Relaxed point defects in RuV5Ni2 (P-4m2)

Each is one defect in a periodic cell, named by the atoms that it adds and removes. Nearby atoms may have rearranged, and its site needn't be the most stable one. Unless it was free, the lattice is the bulk crystal's, which may come from another functional.

One V vacancy (Ni16Ru8V39, net moment 19.4 μB), relaxed in r2SCAN:
63
Lattice="0 0 9.3653 0 -9.2445 -4.6827 9.2445 0 4.6827" pbc="T T T"
V 0.037 -9.223 -2.36
Ni 0.026 -6.933 -1.221
V 2.304 -8.079 -1.103
V 2.304 -5.787 -1.103
Ru 4.627 -9.239 0.009
Ru 4.627 -4.628 0.009
V 1.181 -6.933 1.148
V 5.828 -6.933 1.144
V 8.293 -6.933 1.101
V 1.162 -2.339 1.132
V 3.452 -2.294 1.138
Ni 6.961 -9.235 1.245
V 3.467 -6.933 1.152
Ni 6.961 -4.632 1.245
Ni 2.315 -9.233 1.265
Ni 2.315 -4.634 1.265
Ni 2.286 -0.02 1.261
V 4.63 -9.239 2.352
V 4.63 -4.628 2.352
Ni 0.013 -6.933 3.403
Ni 4.597 -6.933 3.446
Ni 0 -2.292 3.423
Ni 4.627 -2.312 3.443
V 6.937 -8.066 3.535
V 6.937 -5.8 3.535
V 2.312 -3.458 3.549
V 6.937 -3.469 3.55
V 6.932 -1.166 3.539
V 2.263 -8.076 3.584
V 2.263 -5.791 3.584
V 2.325 -1.165 3.569
Ru 4.606 -9.236 4.693
Ru 0.006 -4.595 4.664
Ru 4.606 -4.631 4.693
Ru 9.243 -4.623 4.673
V 3.3 -6.933 5.843
V 5.757 -6.933 5.817
V 8.062 -6.933 5.815
V 1.162 -2.283 5.815
V 3.452 -2.329 5.821
V 5.791 -2.304 5.814
V 8.077 -2.299 5.809
Ni 6.924 -9.239 5.918
Ni 2.286 -4.603 5.944
Ni 6.924 -4.628 5.918
V 4.617 -9.225 7.024
V 0.037 -4.644 7.005
V 4.617 -4.642 7.024
V 9.222 -4.617 7.012
Ni 4.61 -6.933 8.134
Ni 0 -2.33 8.105
Ni 4.627 -2.311 8.126
V 6.937 -8.069 8.249
V 6.937 -5.798 8.249
V 6.932 -3.456 8.222
V 2.312 -1.165 8.232
V 6.937 -1.153 8.232
V 2.325 -3.457 8.251
Ru 0.006 -0.027 9.347
Ru 9.243 0 9.356
V 5.791 -2.318 10.497
V 8.077 -2.323 10.492
V 9.222 -0.005 11.694

One Ni vacancy (Ni15Ru8V40, net moment 20 μB), relaxed in r2SCAN:
63
Lattice="0 0 9.3653 0 -9.2445 -4.6827 9.2445 0 4.6827" pbc="T T T"
Ni 2.304 -9.24 -3.435
V 0 -9.239 -2.324
V 4.615 -9.243 -2.339
V 0 -4.628 -2.324
V 2.293 -8.074 -1.125
V 2.293 -5.792 -1.125
Ru 0 -9.208 -0.017
Ru 4.623 -9.242 0.003
Ru 0 -4.658 -0.017
Ru 4.623 -4.625 0.003
Ru 0 -0.005 0
V 1.164 -6.933 1.137
V 3.456 -6.933 1.146
V 5.798 -6.933 1.133
V 8.085 -6.933 1.099
V 1.164 -2.31 1.135
V 3.455 -2.311 1.136
Ni 6.94 -9.24 1.248
Ni 2.31 -4.617 1.248
Ni 6.94 -4.626 1.248
V 4.629 -9.243 2.344
V 0 -4.619 2.344
V 4.629 -4.623 2.344
Ni 0 -6.933 3.43
Ni 4.639 -6.933 3.44
Ni 0 -2.307 3.442
Ni 4.622 -2.311 3.441
V 2.316 -8.079 3.545
V 2.316 -5.788 3.545
V 6.952 -8.074 3.558
V 6.952 -5.792 3.558
V 2.313 -3.452 3.552
V 6.927 -3.463 3.551
V 2.317 -1.159 3.551
V 6.932 -1.17 3.552
Ru 4.622 -9.242 4.686
Ru 0 -4.617 4.682
Ru 4.622 -4.625 4.686
V 1.16 -6.933 5.782
V 3.446 -6.933 5.815
V 5.788 -6.933 5.829
V 8.08 -6.933 5.819
V 1.164 -2.312 5.818
V 3.455 -2.312 5.818
V 5.789 -2.311 5.818
V 8.08 -2.31 5.818
Ni 2.304 -4.626 5.93
Ni 6.935 -4.617 5.93
Ni 2.31 -0.005 5.93
V 4.615 -4.623 7.027
V 0 -0.003 7.027
Ni 4.606 -6.933 8.123
Ni 0 -2.315 8.125
Ni 4.622 -2.311 8.124
V 6.928 -8.079 8.228
V 6.928 -5.788 8.228
V 2.317 -3.463 8.234
V 6.932 -3.452 8.235
V 2.313 -1.17 8.235
V 6.927 -1.159 8.234
V 5.789 -2.312 10.501
V 8.08 -2.312 10.5
Ni 6.935 -0.005 10.613

One Ru vacancy (Ni16Ru7V40, net moment 19.6 μB), relaxed in r2SCAN:
63
Lattice="0 0 9.3653 0 -9.2445 -4.6827 9.2445 0 4.6827" pbc="T T T"
Ni 0 -6.94 -1.264
V 2.279 -8.097 -1.139
V 2.31 -5.795 -1.13
Ru 0 -4.653 -0.002
Ru 4.622 -4.622 0
V 1.148 -6.966 1.139
V 3.45 -6.935 1.13
V 5.796 -6.932 1.145
V 8.069 -6.914 1.134
V 1.175 -2.331 1.134
V 3.449 -2.312 1.145
Ni 2.304 -4.623 1.243
Ni 6.941 -4.622 1.243
Ni 2.302 0 1.194
V 0 0 2.139
V 0 -4.639 2.342
V 4.622 -4.622 2.341
V 4.605 0 2.341
Ni 4.623 -6.941 3.44
Ni 0 -2.305 3.419
Ni 4.622 -2.304 3.44
V 2.331 -8.069 3.548
V 6.966 -8.097 3.543
Ni 0 -6.943 3.488
V 2.312 -5.796 3.538
V 6.932 -3.449 3.538
V 6.914 -1.175 3.548
V 2.279 -1.148 3.543
V 6.935 -5.795 3.553
V 2.31 -3.45 3.553
Ru 0 -4.591 4.681
Ru 4.622 -4.622 4.683
Ru 0 0 4.683
Ru 4.591 0 4.684
V 8.097 -6.966 5.822
V 1.175 -6.914 5.817
V 3.449 -6.932 5.827
V 5.795 -6.935 5.812
V 1.148 -2.279 5.822
V 3.45 -2.31 5.812
V 5.796 -2.312 5.827
V 8.069 -2.331 5.817
Ni 2.304 -4.622 5.925
Ni 6.941 -4.623 5.925
Ni 2.305 0 5.946
Ni 6.943 0 5.877
V 0 -4.605 7.025
V 4.622 -4.622 7.024
V 4.639 0 7.023
V 0 0 7.227
Ni 4.622 -6.941 8.123
Ni 4.623 -2.304 8.123
V 6.914 -8.069 8.231
V 6.932 -5.796 8.221
V 2.312 -3.449 8.221
V 6.935 -3.45 8.236
Ni 0 -2.302 8.171
V 2.331 -1.175 8.231
V 6.966 -1.148 8.226
Ru 4.653 0 9.367
V 5.795 -2.31 10.495
V 8.097 -2.279 10.505
Ni 6.94 0 10.629
